Relaxed point defects in OsRuSi4 (Cmce)

Each is one defect in a periodic cell, named by the atoms that it adds and removes. Nearby atoms may have rearranged, and its site needn't be the most stable one. Unless it was free, the lattice is the bulk crystal's, which may come from another functional.

Os in place of one Si atom (Os13Ru12Si47, charge +1, atomic moments summing to 2.7 μB), relaxed in r2SCAN:
72
Lattice="10.1643 0 0 5.0821 -4.0447 -8.1998 0 8.0894 -8.1998" pbc="T T T"
Si 11.462 4.448 -14.579
Os 8.885 4.455 -14.591
Si 6.349 4.506 -14.149
Si 13.96 4.463 -14.142
Ru 10.205 2.455 -13.775
Si 6.35 2.239 -12.754
Si 13.951 2.237 -12.781
Os 7.278 -0.003 -12.295
Os 7.928 4.047 -12.264
Os 12.362 4.034 -12.297
Si 8.879 1.798 -11.828
Si 11.471 1.776 -11.817
Si 3.788 5.84 -11.834
Si 6.36 5.852 -11.817
Ru 5.071 1.517 -10.803
Ru 10.154 5.566 -10.813
Si 8.884 -0.407 -10.456
Si 11.454 -0.416 -10.464
Si 3.792 3.619 -10.449
Si 6.349 3.605 -10.442
Si 6.364 -0.415 -10.048
Si 13.965 -0.43 -10.048
Si 8.873 3.609 -10.04
Si 11.445 3.632 -10.049
Ru 5.084 -2.526 -9.694
Ru 10.174 1.527 -9.692
Ru 5.087 5.565 -9.695
Si 8.884 -2.232 -8.696
Si 11.479 -2.232 -8.681
Si 3.788 1.801 -8.675
Si 6.369 1.789 -8.67
Si 1.274 5.832 -8.688
Si 8.872 5.837 -8.68
Os 7.975 0.003 -8.203
Os 12.362 0.004 -8.203
Os 7.281 4.027 -8.201
Os 2.894 4.06 -8.195
Os 2.155 8.07 -8.216
Si 3.835 6.283 -7.756
Si 6.365 -1.791 -7.732
Si 13.952 -1.799 -7.728
Si 8.881 2.243 -7.727
Si 11.462 2.252 -7.725
Si 6.405 6.267 -7.738
Ru 10.194 -1.495 -6.701
Ru 5.084 2.508 -6.712
Ru 10.155 6.574 -6.714
Si 3.799 0.416 -6.358
Si 6.368 0.418 -6.357
Si 1.285 4.479 -6.355
Si 8.89 4.456 -6.359
Si 8.889 0.433 -5.937
Si 11.46 0.442 -5.947
Si 3.81 4.429 -5.932
Si 6.383 4.438 -5.948
Ru 5.067 -1.519 -5.592
Ru 10.171 2.524 -5.594
Si 8.851 -1.794 -4.588
Si 11.465 -1.798 -4.569
Si 3.792 2.243 -4.578
Si 6.376 2.239 -4.57
Os 2.889 0.005 -4.098
Os 7.273 -0.002 -4.101
Os 7.98 4.038 -4.107
Si 1.296 1.803 -3.623
Si 8.88 1.797 -3.632
Ru 5.083 1.525 -2.604
Si 1.274 -0.426 -2.275
Si 8.876 -0.419 -2.257
Si 3.8 -0.429 -1.864
Si 6.37 -0.414 -1.847
Os 7.973 0.002 -0.007

Os in place of one Si atom (Os13Ru12Si47, charge -1, atomic moments summing to 0.8 μB), relaxed in r2SCAN:
72
Lattice="10.1643 0 0 5.0821 -4.0447 -8.1998 0 8.0894 -8.1998" pbc="T T T"
Si 8.96 4.333 -14.613
Si 11.444 4.48 -14.565
Si 6.199 4.395 -14.197
Si 13.915 4.482 -14.142
Ru 10.185 2.489 -13.789
Si 6.352 2.246 -12.776
Si 13.932 2.237 -12.777
Os 7.279 0.019 -12.284
Os 12.342 4.038 -12.288
Os 7.931 4.085 -12.326
Si 8.866 1.821 -11.84
Si 11.453 1.79 -11.82
Si 3.755 5.846 -11.788
Si 6.328 5.84 -11.792
Ru 5.086 1.528 -10.813
Ru 10.17 5.562 -10.796
Si 11.453 -0.415 -10.467
Si 3.793 3.613 -10.45
Si 6.35 3.619 -10.47
Si 8.878 -0.404 -10.444
Si 8.872 3.632 -10.072
Si 6.366 -0.453 -9.971
Si 13.972 -0.426 -10.042
Si 11.447 3.627 -10.039
Ru 10.169 1.542 -9.707
Ru 5.076 5.563 -9.683
Si 8.803 -2.216 -8.663
Si 11.473 -2.227 -8.673
Si 3.794 1.794 -8.687
Si 6.387 1.789 -8.681
Si 8.864 5.842 -8.692
Si 1.291 5.86 -8.671
Os 12.367 0.015 -8.209
Os 8.041 0.066 -8.189
Os 2.886 4.046 -8.199
Os 7.27 4.044 -8.226
Os 2.247 8.061 -8.215
Os 7.951 8.084 -8.204
Si 3.784 6.269 -7.756
Si 14.084 -1.785 -7.743
Si 11.46 2.249 -7.729
Si 8.885 2.273 -7.745
Si 6.379 6.281 -7.731
Ru 10.229 -1.467 -6.725
Ru 5.072 2.513 -6.723
Ru 10.111 6.534 -6.718
Si 6.317 0.347 -6.435
Si 3.796 0.392 -6.358
Si 1.28 4.476 -6.357
Si 8.865 4.451 -6.365
Os 7.555 -1.894 -6.283
Si 6.366 4.444 -5.963
Si 8.916 0.493 -5.935
Si 11.47 0.454 -5.948
Si 3.797 4.443 -5.935
Ru 10.179 2.549 -5.597
Ru 4.981 -1.524 -5.498
Si 11.484 -1.787 -4.568
Si 3.783 2.248 -4.576
Si 6.369 2.223 -4.605
Si 8.977 -1.76 -4.472
Os 2.871 0.018 -4.086
Os 7.257 -0.007 -4.14
Os 7.962 4.042 -4.118
Si 1.284 1.82 -3.608
Si 8.872 1.81 -3.636
Ru 5.094 1.539 -2.617
Si 8.874 -0.409 -2.254
Si 1.28 -0.379 -2.23
Si 6.356 -0.401 -1.852
Si 3.808 -0.404 -1.843
Ru 10.108 1.516 -1.568

Os in place of one Si atom (Os13Ru12Si47, charge -5, atomic moments summing to 0.9 μB), loosely relaxed in r2SCAN:
72
Lattice="10.1643 0 0 5.0821 -4.0447 -8.1998 0 8.0894 -8.1998" pbc="T T T"
Os 8.921 4.442 -14.742
Si 11.323 4.471 -14.561
Si 6.531 4.479 -14.215
Si 13.974 4.473 -14.156
Ru 10.219 2.347 -13.676
Si 6.361 2.249 -12.768
Si 13.964 2.251 -12.78
Os 12.404 4.053 -12.281
Os 7.911 3.956 -12.176
Si 8.888 1.764 -11.788
Si 11.496 1.781 -11.806
Si 6.384 5.816 -11.844
Si 3.813 5.87 -11.844
Ru 5.08 1.519 -10.797
Ru 10.154 5.548 -10.847
Si 11.477 -0.42 -10.455
Si 8.898 -0.452 -10.423
Si 3.808 3.645 -10.448
Si 6.356 3.626 -10.424
Si 13.98 -0.428 -10.054
Si 11.444 3.639 -10.065
Si 6.365 -0.424 -10.045
Si 8.885 3.606 -10.031
Ru 10.2 1.513 -9.663
Ru 5.077 5.585 -9.692
Si 3.809 1.832 -8.68
Si 6.384 1.796 -8.674
Si 1.25 5.829 -8.728
Si 8.861 5.837 -8.691
Si 11.472 -2.221 -8.647
Si 8.921 -2.324 -8.518
Os 7.983 0.008 -8.221
Os 12.417 0.039 -8.223
Os 7.284 4.028 -8.18
Os 2.893 4.078 -8.197
Si 6.407 -1.851 -7.761
Si 13.967 -1.809 -7.752
Si 8.886 2.236 -7.717
Si 11.488 2.275 -7.732
Si 6.337 6.292 -7.692
Si 3.777 6.398 -7.743
Ru 10.342 -1.296 -6.714
Ru 5.109 2.507 -6.711
Ru 10.132 6.562 -6.713
Si 3.837 0.422 -6.374
Si 6.395 0.399 -6.383
Si 1.293 4.505 -6.356
Si 8.886 4.474 -6.356
Si 11.511 0.516 -5.952
Si 8.917 0.404 -5.926
Si 6.389 4.44 -5.924
Si 3.816 4.47 -5.946
Ru 5.087 -1.517 -5.626
Ru 10.182 2.558 -5.598
Si 8.878 -1.961 -4.792
Si 11.477 -1.786 -4.612
Si 6.395 2.222 -4.566
Si 3.817 2.258 -4.58
Os 2.921 0.031 -4.131
Os 7.274 -0.036 -4.13
Os 2.197 4.025 -4.089
Os 8.007 4.026 -4.103
Si 8.872 1.776 -3.658
Si 1.293 1.804 -3.635
Ru 5.103 1.539 -2.606
Si 1.221 -0.447 -2.38
Si 8.858 -0.46 -2.294
Si 6.352 -0.427 -1.858
Si 3.742 -0.385 -1.849
Ru 10.114 1.527 -1.553
Os 1.988 -0.051 -0.223
Os 7.952 -0.008 -0.016

Si in place of one Ru atom (Os12Ru11Si49, charge -2), loosely relaxed in r2SCAN:
72
Lattice="10.1643 0 0 5.0821 -4.0447 -8.1998 0 8.0894 -8.1998" pbc="T T T"
Os 13.049 4.041 -16.391
Si 8.878 4.42 -14.564
Si 11.442 4.437 -14.551
Si 6.364 4.478 -14.153
Si 13.96 4.473 -14.138
Ru 10.172 2.484 -13.777
Si 6.371 2.243 -12.783
Si 13.957 2.243 -12.788
Os 7.96 4.038 -12.305
Os 12.37 4.033 -12.284
Si 8.874 1.79 -11.823
Si 11.463 1.789 -11.81
Si 3.788 5.85 -11.833
Si 6.378 5.851 -11.824
Ru 5.088 1.542 -10.824
Ru 10.162 5.562 -10.775
Si 3.799 3.633 -10.45
Si 6.366 3.632 -10.463
Si 8.874 -0.435 -10.441
Si 11.464 -0.426 -10.448
Si 6.357 -0.415 -10.068
Si 13.972 -0.418 -10.067
Si 8.879 3.614 -10.042
Si 11.447 3.623 -10.033
Ru 5.079 -2.514 -9.703
Ru 10.169 1.524 -9.689
Ru 5.085 5.576 -9.701
Si 3.813 1.823 -8.684
Si 6.364 1.819 -8.676
Si 1.292 5.852 -8.667
Si 8.868 5.852 -8.671
Si 8.903 -2.249 -8.626
Si 11.412 -2.235 -8.612
Os 7.917 0.019 -8.246
Os 12.427 0.034 -8.243
Os 7.276 4.049 -8.203
Os 2.894 4.057 -8.199
Si 6.37 -1.795 -7.734
Si 13.953 -1.796 -7.734
Si 8.855 2.222 -7.726
Si 11.479 2.223 -7.712
Si 3.795 6.286 -7.736
Si 6.372 6.285 -7.73
Ru 5.086 2.533 -6.698
Ru 10.16 6.571 -6.709
Si 10.133 -1.591 -6.65
Si 3.794 0.431 -6.355
Si 6.373 0.437 -6.354
Si 1.277 4.463 -6.363
Si 8.888 4.452 -6.37
Si 11.41 0.349 -5.964
Si 8.904 0.359 -5.956
Si 6.373 4.465 -5.95
Si 3.796 4.46 -5.937
Ru 5.082 -1.517 -5.587
Ru 10.163 2.521 -5.615
Si 3.79 2.245 -4.574
Si 6.374 2.25 -4.569
Si 8.863 -1.791 -4.528
Si 11.445 -1.788 -4.541
Os 2.898 0.005 -4.098
Os 7.27 -0.002 -4.083
Os 2.191 4.038 -4.109
Os 7.977 4.047 -4.122
Si 1.288 1.799 -3.64
Si 8.882 1.801 -3.64
Ru 5.093 1.554 -2.611
Si 1.283 -0.414 -2.257
Si 8.875 -0.411 -2.241
Si 3.807 -0.401 -1.851
Si 6.361 -0.399 -1.837
Os 2.188 -0.005 -0.009

Si in place of one Os atom (Os11Ru12Si49, charge -2), loosely relaxed in r2SCAN:
72
Lattice="10.1643 0 0 5.0821 -4.0447 -8.1998 0 8.0894 -8.1998" pbc="T T T"
Si 8.929 4.514 -14.519
Si 11.479 4.465 -14.538
Si 6.416 4.47 -14.216
Si 13.973 4.451 -14.126
Ru 10.17 2.51 -13.795
Si 6.357 2.245 -12.767
Si 13.932 2.242 -12.762
Os 7.976 4.034 -12.292
Os 12.345 4.039 -12.268
Si 3.794 5.838 -11.855
Si 8.867 1.795 -11.835
Si 11.444 1.802 -11.818
Si 6.377 5.831 -11.848
Ru 5.065 1.526 -10.8
Ru 10.132 5.57 -10.798
Si 11.441 -0.417 -10.456
Si 6.358 3.621 -10.473
Si 8.868 -0.426 -10.443
Si 3.781 3.629 -10.446
Si 13.95 -0.424 -10.054
Si 6.35 -0.42 -10.048
Si 8.87 3.621 -10.047
Si 11.424 3.643 -10.028
Ru 10.161 1.524 -9.69
Ru 5.098 5.556 -9.716
Si 11.481 -2.239 -8.657
Si 3.777 1.81 -8.678
Si 6.364 1.792 -8.681
Si 8.885 5.834 -8.653
Si 8.927 -2.241 -8.613
Si 1.307 5.906 -8.629
Os 7.955 0.003 -8.205
Os 12.362 0.007 -8.204
Os 2.875 4.042 -8.196
Os 7.266 4.024 -8.209
Si 2.36 8.077 -8.199
Os 7.976 8.088 -8.2
Si 6.409 -1.872 -7.788
Si 13.982 -1.805 -7.758
Si 3.831 6.274 -7.75
Si 8.858 2.231 -7.735
Si 11.449 2.246 -7.722
Si 6.394 6.284 -7.742
Ru 10.204 -1.49 -6.677
Ru 5.076 2.515 -6.713
Ru 10.095 6.537 -6.649
Si 3.802 0.404 -6.365
Si 6.352 0.403 -6.369
Si 8.859 4.443 -6.353
Si 1.262 4.467 -6.353
Si 6.359 4.459 -5.959
Si 8.873 0.414 -5.943
Si 11.456 0.431 -5.946
Si 3.787 4.46 -5.944
Ru 5.068 -1.55 -5.608
Ru 10.156 2.509 -5.599
Si 8.875 -1.796 -4.557
Si 3.789 2.243 -4.578
Si 6.361 2.23 -4.574
Si 11.458 -1.791 -4.544
Os 2.902 0.011 -4.127
Os 7.26 -0.014 -4.115
Os 2.197 4.035 -4.096
Os 7.945 4.037 -4.103
Si 1.287 1.784 -3.627
Si 8.862 1.786 -3.646
Ru 5.082 1.531 -2.595
Si 8.887 -0.425 -2.261
Si 1.324 -0.448 -2.204
Si 3.816 -0.457 -1.882
Si 6.383 -0.418 -1.853
Ru 10.118 1.527 -1.552

Si in place of one Os atom (Os11Ru12Si49, charge -4), relaxed in r2SCAN:
72
Lattice="10.1643 0 0 5.0821 -4.0447 -8.1998 0 8.0894 -8.1998" pbc="T T T"
Si 8.924 4.503 -14.556
Si 11.471 4.483 -14.532
Si 6.406 4.483 -14.27
Si 13.968 4.465 -14.117
Ru 10.172 2.51 -13.807
Si 6.341 2.26 -12.784
Si 13.915 2.253 -12.765
Os 7.269 0.002 -12.297
Os 13.008 0.007 -12.3
Os 7.968 4.032 -12.315
Os 12.327 4.044 -12.263
Si 6.371 5.819 -11.855
Si 8.857 1.799 -11.845
Si 11.429 1.811 -11.819
Si 3.777 5.847 -11.828
Ru 5.05 1.533 -10.809
Ru 10.099 5.567 -10.813
Si 11.426 -0.413 -10.45
Si 6.361 3.606 -10.485
Si 8.852 -0.432 -10.434
Si 3.774 3.629 -10.439
Si 8.86 3.625 -10.058
Si 6.329 -0.409 -10.046
Si 13.923 -0.408 -10.05
Si 11.412 3.649 -10.023
Ru 15.137 -2.469 -9.744
Ru 10.149 1.529 -9.693
Ru 5.134 5.518 -9.745
Si 3.762 1.805 -8.673
Si 6.349 1.795 -8.678
Si 8.873 5.832 -8.657
Si 8.909 -2.268 -8.598
Si 11.46 -2.234 -8.644
Si 1.304 5.884 -8.64
Os 13.042 -4.036 -8.2
Os 7.938 0.025 -8.214
Os 12.338 0.018 -8.192
Os 2.871 4.014 -8.181
Os 7.258 4.012 -8.206
Si 2.363 8.073 -8.217
Si 6.372 -1.844 -7.782
Si 3.82 6.299 -7.796
Si 6.389 6.28 -7.757
Si 13.958 -1.785 -7.737
Si 8.846 2.234 -7.735
Si 11.432 2.247 -7.716
Ru 10.204 -1.467 -6.657
Ru 5.063 2.509 -6.707
Ru 10.069 6.541 -6.647
Si 6.331 0.393 -6.368
Si 8.846 4.45 -6.358
Si 1.251 4.47 -6.356
Si 3.786 0.398 -6.343
Si 3.776 4.476 -5.954
Si 6.349 4.463 -5.965
Si 8.857 0.425 -5.948
Si 11.445 0.446 -5.924
Ru 5.043 -1.547 -5.563
Ru 10.142 2.524 -5.595
Si 8.862 -1.8 -4.572
Si 3.77 2.248 -4.57
Si 6.347 2.229 -4.573
Si 11.448 -1.769 -4.519
Os 2.878 0.034 -4.09
Os 7.254 -0.016 -4.118
Si 1.264 1.797 -3.617
Si 8.838 1.794 -3.648
Ru 5.075 1.542 -2.59
Si 8.884 -0.416 -2.263
Si 1.32 -0.424 -2.149
Si 3.848 -0.481 -1.851
Si 6.386 -0.424 -1.862

Si in place of one Os atom (Os11Ru12Si49, charge -3, atomic moments summing to 0.7 μB), loosely relaxed in r2SCAN:
72
Lattice="10.1643 0 0 5.0821 -4.0447 -8.1998 0 8.0894 -8.1998" pbc="T T T"
Si 8.92 4.511 -14.537
Si 11.469 4.476 -14.535
Si 6.404 4.48 -14.244
Si 13.964 4.46 -14.12
Ru 10.165 2.513 -13.801
Si 13.917 2.249 -12.762
Si 6.342 2.255 -12.775
Os 7.267 -0.002 -12.295
Os 7.965 4.035 -12.304
Os 12.328 4.043 -12.264
Si 6.367 5.828 -11.853
Si 8.856 1.799 -11.84
Si 11.43 1.808 -11.818
Si 3.779 5.844 -11.842
Ru 5.052 1.531 -10.805
Ru 10.11 5.571 -10.804
Si 11.428 -0.414 -10.453
Si 6.353 3.615 -10.479
Si 8.854 -0.427 -10.438
Si 3.771 3.631 -10.443
Si 13.931 -0.414 -10.05
Si 8.86 3.625 -10.052
Si 6.333 -0.413 -10.046
Si 11.412 3.649 -10.024
Ru 15.163 -2.494 -9.747
Ru 10.149 1.527 -9.691
Ru 5.11 5.537 -9.733
Si 11.465 -2.235 -8.65
Si 3.762 1.811 -8.676
Si 6.35 1.795 -8.679
Si 8.873 5.835 -8.655
Si 8.911 -2.251 -8.608
Si 1.298 5.9 -8.631
Os 13.045 -4.04 -8.198
Os 7.941 0.017 -8.209
Os 12.343 0.015 -8.197
Os 2.866 4.033 -8.188
Os 7.255 4.019 -8.207
Si 2.363 8.079 -8.207
Si 6.384 -1.855 -7.782
Si 3.822 6.29 -7.776
Si 6.386 6.283 -7.75
Si 13.963 -1.792 -7.747
Si 8.846 2.234 -7.735
Si 11.434 2.25 -7.718
Ru 10.196 -1.477 -6.668
Ru 5.061 2.516 -6.71
Ru 10.075 6.541 -6.648
Si 3.786 0.404 -6.352
Si 6.334 0.4 -6.369
Si 8.847 4.448 -6.355
Si 1.249 4.471 -6.354
Si 6.348 4.464 -5.961
Si 8.858 0.421 -5.945
Si 11.443 0.44 -5.934
Si 3.775 4.471 -5.948
Ru 5.046 -1.544 -5.584
Ru 10.142 2.518 -5.595
Si 8.862 -1.796 -4.564
Si 3.773 2.248 -4.573
Si 6.347 2.232 -4.573
Si 11.446 -1.778 -4.531
Os 2.882 0.025 -4.105
Os 7.251 -0.012 -4.117
Os 7.93 4.045 -4.102
Si 1.269 1.793 -3.621
Si 8.843 1.792 -3.646
Ru 5.073 1.537 -2.592
Si 8.879 -0.419 -2.262
Si 1.316 -0.431 -2.174
Si 3.83 -0.468 -1.863
Si 6.38 -0.42 -1.858
